Relaxed structures from a DFT study of CH3C adsorbed on Al-terminated θ-CuAl2(001)

They can include metastable forms and reference structures, such as a clean host or a free molecule. Learned potentials proposed many of the starting structures, and made any amorphous part.

A slab (Al64C2Cu24H3), relaxed in rev-vdW-DF2 with the first 48 atoms held:
93
Lattice="12.0884 0 0 0 12.0884 0 0 0 22.5" pbc="T T F"
Al 3.979 0.957 6
Al 10.023 0.957 6
Al 0.957 2.065 6
Al 7.001 2.065 6
Al 5.088 3.979 6
Al 11.132 3.979 6
Al 2.065 5.088 6
Al 8.11 5.088 6
Al 3.979 7.001 6
Al 10.023 7.001 6
Al 0.957 8.11 6
Al 7.001 8.11 6
Al 5.088 10.023 6
Al 11.132 10.023 6
Al 2.065 11.132 6
Al 8.11 11.132 6
Cu 0 0 7.218
Cu 6.044 0 7.218
Cu 3.022 3.022 7.218
Cu 9.066 3.022 7.218
Cu 0 6.044 7.218
Cu 6.044 6.044 7.218
Cu 3.022 9.066 7.218
Cu 9.066 9.066 7.218
Al 2.065 0.957 8.435
Al 8.11 0.957 8.435
Al 5.088 2.065 8.435
Al 11.132 2.065 8.435
Al 0.957 3.979 8.435
Al 7.001 3.979 8.435
Al 3.979 5.088 8.435
Al 10.023 5.088 8.435
Al 2.065 7.001 8.435
Al 8.11 7.001 8.435
Al 5.088 8.11 8.435
Al 11.132 8.11 8.435
Al 0.957 10.023 8.435
Al 7.001 10.023 8.435
Al 3.979 11.132 8.435
Al 10.023 11.132 8.435
Cu 0 0 9.653
Cu 6.044 0 9.653
Cu 3.022 3.022 9.653
Cu 9.066 3.022 9.653
Cu 0 6.044 9.653
Cu 6.044 6.044 9.653
Cu 3.022 9.066 9.653
Cu 9.066 9.066 9.653
Al 3.957 0.933 10.8
Al 9.995 0.929 10.844
Al 0.95 2.072 10.828
Al 7.015 2.06 10.819
Al 5.113 3.97 10.82
Al 11.138 3.972 10.827
Al 2.092 5.114 10.801
Al 8.106 5.088 10.829
Al 10 6.979 10.8
Al 0.948 8.135 10.82
Al 7 8.129 10.782
Al 5.107 10.021 10.782
Al 11.127 10.037 10.819
Al 2.066 11.128 10.829
Al 4 7.022 10.88
Al 8.099 11.121 10.873
Cu 3.037 3.012 12.116
Cu 12.079 6.059 12.116
Cu 9.062 9.061 12.08
Cu 6.039 12.085 12.078
Cu 12.071 0.005 12.155
Cu 9.072 3.005 12.154
Cu 6.041 6.098 12.159
Cu 3.076 9.062 12.158
Al 2.127 0.902 13.098
Al 5.116 2.071 13.097
Al 11.221 2.156 13.086
Al 0.98 4.003 13.118
Al 6.956 3.96 13.115
Al 3.944 5.109 13.105
Al 9.971 5.147 13.1
Al 2.088 6.965 13.104
Al 8.128 7.026 13.131
Al 11.137 8.139 13.097
Al 5.417 8.438 13.075
Al 0.938 9.978 13.115
Al 4.006 11.148 13.132
Al 8.022 1.032 13.214
Al 10.089 11.054 13.206
Al 7.318 10.345 13.503
C 8.604 11.631 14.41
C 8.8 11.814 15.916
H 9.565 0.486 16.153
H 7.87 0.044 16.416
H 9.12 10.879 16.406

A slab (Al64C2Cu24H3), relaxed in rev-vdW-DF2 with the first 48 atoms held:
93
Lattice="12.0884 0 0 0 12.0884 0 0 0 22.5" pbc="T T F"
Al 3.979 0.957 6
Al 10.023 0.957 6
Al 0.957 2.065 6
Al 7.001 2.065 6
Al 5.088 3.979 6
Al 11.132 3.979 6
Al 2.065 5.088 6
Al 8.11 5.088 6
Al 3.979 7.001 6
Al 10.023 7.001 6
Al 0.957 8.11 6
Al 7.001 8.11 6
Al 5.088 10.023 6
Al 11.132 10.023 6
Al 2.065 11.132 6
Al 8.11 11.132 6
Cu 0 0 7.218
Cu 6.044 0 7.218
Cu 3.022 3.022 7.218
Cu 9.066 3.022 7.218
Cu 0 6.044 7.218
Cu 6.044 6.044 7.218
Cu 3.022 9.066 7.218
Cu 9.066 9.066 7.218
Al 2.065 0.957 8.435
Al 8.11 0.957 8.435
Al 5.088 2.065 8.435
Al 11.132 2.065 8.435
Al 0.957 3.979 8.435
Al 7.001 3.979 8.435
Al 3.979 5.088 8.435
Al 10.023 5.088 8.435
Al 2.065 7.001 8.435
Al 8.11 7.001 8.435
Al 5.088 8.11 8.435
Al 11.132 8.11 8.435
Al 0.957 10.023 8.435
Al 7.001 10.023 8.435
Al 3.979 11.132 8.435
Al 10.023 11.132 8.435
Cu 0 0 9.653
Cu 6.044 0 9.653
Cu 3.022 3.022 9.653
Cu 9.066 3.022 9.653
Cu 0 6.044 9.653
Cu 6.044 6.044 9.653
Cu 3.022 9.066 9.653
Cu 9.066 9.066 9.653
Al 10.044 0.94 10.836
Al 3.964 0.967 10.788
Al 0.963 2.07 10.822
Al 6.998 2.095 10.824
Al 11.156 3.966 10.823
Al 2.065 5.106 10.796
Al 8.112 5.082 10.822
Al 3.948 6.999 10.822
Al 10.001 6.985 10.792
Al 0.963 8.111 10.835
Al 6.997 8.118 10.785
Al 5.12 10.014 10.8
Al 11.149 10.007 10.8
Al 2.067 11.132 10.835
Al 8.145 11.147 10.796
Al 5.071 3.986 10.851
Cu 6.107 0.037 12.099
Cu 3.017 3.048 12.133
Cu 9.09 3.007 12.138
Cu 6.025 6.015 12.129
Cu 12.085 6.076 12.127
Cu 9.038 9.055 12.087
Cu 0.03 12.071 12.149
Cu 3.104 9.1 12.152
Al 5.261 8.171 13.042
Al 8.254 0.848 13.072
Al 2.114 0.938 13.109
Al 5.096 2.081 13.119
Al 11.224 2.13 13.097
Al 6.97 3.919 13.113
Al 0.965 4.015 13.137
Al 9.984 5.127 13.1
Al 3.815 5.228 13.076
Al 8.114 6.965 13.095
Al 11.046 8.109 13.1
Al 7.038 10.073 13.131
Al 4.03 11.264 13.055
Al 0.831 10.006 13.239
Al 10.086 11.021 13.185
Al 1.924 7.054 13.352
C 2.223 8.88 14.05
C 2.942 9.128 15.365
H 3.789 8.437 15.541
H 3.347 10.156 15.469
H 2.243 8.987 16.209
